Relaxed point defects in LaPdPt2 (R-3m)

Each is one defect in a periodic cell, named by the atoms that it adds and removes. Nearby atoms may have rearranged, and its site needn't be the most stable one. Unless it was free, the lattice is the bulk crystal's, which may come from another functional.

One Pd vacancy (La12Pd11Pt24), relaxed in PBEsol:
47
Lattice="10.7904 0 0 -5.3952 9.3447 0 21.5808 -12.4597 8.9322" pbc="T T T"
La 10.79 0 0.011
Pd 2.673 1.543 0.011
Pd 8.117 1.543 0.011
Pd 0 6.23 0.003
Pd 5.395 6.258 0.011
Pt 9.447 -2.343 2.248
Pt 12.133 -2.343 2.248
Pt 8.09 0.008 2.248
Pt 13.491 0.008 2.248
Pt 4.05 2.338 2.201
Pt 6.74 2.338 2.201
Pt 9.433 2.335 2.248
Pt 12.148 2.335 2.248
Pt 5.395 4.668 2.201
Pt 6.733 -2.342 2.254
Pt 14.847 -2.342 2.254
Pt 10.79 4.685 2.254
La 13.49 -4.671 3.706
La 18.881 -4.671 3.706
La 10.79 0 3.721
La 16.186 -0.002 3.706
Pd 5.395 3.115 4.428
Pd 16.186 -6.232 4.477
Pd 13.487 -1.557 4.477
Pd 18.885 -1.557 4.477
La 10.79 -3.113 5.197
La 16.186 -3.115 5.224
La 8.094 1.556 5.197
La 13.486 1.556 5.197
Pt 16.186 -7.813 6.726
Pt 21.581 -7.795 6.657
Pt 14.823 -5.454 6.693
Pt 17.548 -5.454 6.693
Pt 20.225 -5.447 6.657
Pt 22.936 -5.447 6.657
Pt 13.479 -3.126 6.693
Pt 18.893 -3.126 6.693
Pt 12.117 -0.766 6.726
Pt 14.841 -0.765 6.693
Pt 17.53 -0.765 6.693
Pt 20.254 -0.766 6.726
La 26.976 -12.329 8.929
Pd 21.581 -9.291 8.919
La 24.392 -7.853 8.929
La 29.56 -7.853 8.929
Pd 18.93 -4.699 8.919
Pd 24.232 -4.699 8.919
